Relaxed surfaces of HgZn2Se3 (Cc)

Miller indices refer to the conventional cell with roughly a = 7.1 Å, b = 12.4 Å, c = 7.1 Å, beta = 109.1°. A slab's termination, or an adsorbate's site, needn't be the most stable one. Unless it was free, the lattice is the bulk crystal's, which may come from another functional.

A (010) slab (4 Hg, 12 Se and 8 Zn atoms), relaxed in r2SCAN:
24
Lattice="7.1126 0 0 -2.3346 6.7365 0 0 0 24.5115" pbc="T T F"
Se 5.926 0.702 6.94
Se 1.385 4.299 7.017
Hg -0.866 3.172 7.621
Zn 1.495 6.583 7.668
Zn 7.051 0.055 8.997
Se 2.244 0.971 9.047
Zn 2.351 3.463 9.084
Se 4.649 4.349 9.356
Se 5.965 0.998 11.031
Se 1.16 4.116 11.184
Hg 3.477 0.042 11.272
Zn 5.896 3.441 11.29
Hg 7.034 0.042 13.24
Zn 2.34 3.441 13.222
Se 4.717 4.116 13.328
Se 2.409 0.998 13.481
Se 1.092 4.349 15.156
Zn 5.908 3.463 15.428
Zn 3.495 0.055 15.515
Se 5.8 0.971 15.465
Zn -2.061 6.583 16.843
Hg 2.691 3.172 16.89
Se 4.941 4.299 17.494
Se 2.37 0.702 17.572

A (101) slab (10 Hg, 30 Se and 20 Zn atoms), relaxed in r2SCAN with the first 12 atoms held:
60
Lattice="11.603 0 0 0 12.3961 0 0 0 22.6514" pbc="T T F"
Se 4.413 1.012 11.199
Se 10.215 5.186 11.199
Zn 5.792 3.044 11.336
Zn 11.593 3.154 11.336
Zn 11.59 7.227 11.326
Hg 5.782 7.281 11.304
Se 10.043 9.138 11.342
Se 4.242 9.456 11.342
Hg 11.583 11.313 11.304
Zn 5.788 11.367 11.326
Se 10.164 1.172 11.452
Se 4.363 5.026 11.452
Se 10.239 1.007 6.913
Se 4.438 5.191 6.913
Se 4.19 1.262 7.09
Se 9.991 4.936 7.09
Se 4.171 9.089 7.127
Se 9.973 9.505 7.127
Hg 11.063 7.217 7.618
Hg 5.261 11.377 7.618
Zn 11.239 3.005 7.745
Zn 5.438 3.193 7.745
Zn 5.483 7.184 7.714
Zn 11.284 11.41 7.714
Hg 8.794 1.008 9.117
Hg 2.992 5.19 9.117
Zn 2.936 1.071 9.183
Zn 8.737 5.128 9.183
Se 7.389 7.212 9.154
Zn 2.934 9.294 9.22
Zn 8.735 9.3 9.22
Se 1.587 11.382 9.154
Se 1.411 3 9.337
Se 7.212 3.198 9.337
Se 1.454 7.349 9.369
Se 7.255 11.245 9.369
Se 7.197 2.962 13.349
Se 1.395 3.236 13.349
Se 1.51 7.212 13.263
Se 7.311 11.382 13.263
Zn 8.71 1.008 13.464
Hg 3.027 1.1 13.523
Hg 8.829 5.098 13.523
Zn 2.909 5.19 13.464
Se 7.32 7.329 13.508
Zn 2.908 9.228 13.454
Zn 8.709 9.367 13.454
Se 1.519 11.265 13.508
Zn 5.413 3.144 14.93
Zn 11.214 3.054 14.93
Zn 5.386 7.185 14.89
Zn 11.188 11.409 14.89
Hg 11.165 7.244 15.065
Hg 5.364 11.35 15.065
Se 10.069 1.034 15.488
Se 4.267 5.164 15.488
Se 4.154 9.115 15.546
Se 9.955 9.479 15.546
Se 4.334 1.212 15.824
Se 10.135 4.986 15.824

A (33-1) slab (10 Hg, 30 Se and 20 Zn atoms), relaxed in r2SCAN with the first 12 atoms held:
60
Lattice="7.1501 0 0 -0.071 20.1617 0 0 0 22.6627" pbc="T T F"
Se 5.585 4.271 11.19
Se 0.806 7.471 11.232
Zn 0.931 0.029 11.348
Zn 3.295 3.389 11.344
Zn 5.624 6.739 11.316
Hg 0.844 10.131 11.327
Se 5.825 14.352 11.349
Se 3.419 10.833 11.37
Hg 3.303 13.492 11.377
Zn 5.684 16.82 11.371
Se 3.222 0.929 11.452
Se 0.816 17.73 11.473
Se 3.191 0.649 6.891
Se 0.699 17.704 6.93
Se 5.916 4.018 7.057
Se 1.17 7.657 7.132
Se 3.34 10.909 7.202
Se 5.65 14.251 7.166
Hg 3.57 3.102 7.675
Hg 6.07 6.517 7.708
Zn 5.905 16.557 7.726
Zn 1.046 19.946 7.694
Zn 1.248 9.945 7.805
Zn 3.59 13.209 7.779
Hg 1.909 16.898 9.124
Hg 4.404 0.077 9.167
Zn 6.878 3.415 9.217
Zn 2.081 6.783 9.216
Zn 4.424 10.095 9.222
Se 6.727 11.009 9.154
Zn 6.764 13.475 9.188
Se 1.952 14.223 9.19
Se 6.967 0.929 9.343
Se 2.027 4.301 9.413
Se 4.389 7.637 9.388
Se 4.5 17.566 9.36
Se 6.798 0.811 13.285
Se 4.325 17.735 13.253
Zn 4.467 0.052 13.441
Se 2.222 4.163 13.409
Se 4.594 7.647 13.359
Hg 6.758 3.473 13.506
Zn 4.469 10.106 13.488
Se 6.757 11.035 13.491
Zn 6.78 13.504 13.494
Se 1.946 14.386 13.505
Zn 2.022 16.875 13.506
Hg 2.034 6.826 13.571
Zn 1.157 9.922 14.934
Zn 3.501 13.178 14.87
Zn 3.756 3.217 14.973
Zn 5.992 6.625 15.004
Hg 5.931 16.591 14.975
Hg 1.303 20.014 15.006
Se 3.275 10.874 15.463
Se 5.598 14.077 15.544
Se 3.657 0.912 15.584
Se 5.704 4.373 15.749
Se 0.846 7.697 15.748
Se 1.089 17.516 15.67

A (22-1) slab (8 Hg, 24 Se and 16 Zn atoms), relaxed in r2SCAN with the first 18 atoms held:
48
Lattice="7.1501 0 0 -1.2322 13.6105 0 0 0 26.0386" pbc="T T F"
Zn 0.901 11.965 10.85
Se 0.829 9.55 11.33
Zn 5.687 8.644 11.363
Zn 3.361 5.316 11.896
Se 5.643 6.232 11.859
Se 3.503 2.874 12.248
Hg 0.98 2.027 12.406
Se -0.136 13.008 12.801
Hg 4.44 12.309 12.865
Se 4.402 9.665 13.173
Zn 2.069 8.953 13.367
Se 2.03 6.495 13.617
Zn -0.26 5.646 13.902
Zn 4.526 2.325 14.415
Se 6.818 3.231 14.381
Zn 0.968 12.608 14.947
Se 3.25 13.523 14.91
Se 1.109 10.166 15.299
Se 0.708 8.778 6.724
Se 5.48 5.543 7.426
Zn 5.962 7.889 7.716
Se 3.314 2.203 8.176
Zn 3.546 4.575 8.435
Se -0.127 12.484 8.698
Hg 1.883 8.743 8.911
Zn 1.274 1.241 8.951
Se 4.559 9.238 9.261
Zn 4.945 11.613 9.372
Hg -0.248 5.175 9.568
Se 2.23 5.961 9.84
Zn 4.485 1.7 10.23
Se 6.797 2.498 10.164
Se 3.226 12.847 10.582
Hg 5.641 9.46 15.513
Hg 3.234 6.157 15.948
Se 5.859 6.745 15.855
Se 3.242 3.407 16.212
Zn 0.879 2.734 16.432
Se 0.708 0.187 16.593
Zn 2.48 9.336 17.083
Zn 4.307 12.789 17.053
Zn 0.227 6.033 17.532
Se 4.499 10.474 17.659
Hg 5.015 2.84 17.999
Hg 2.581 0.177 18.192
Se 2.196 7.224 18.153
Se 0.163 3.824 18.508
Se 4.818 0.387 19.144
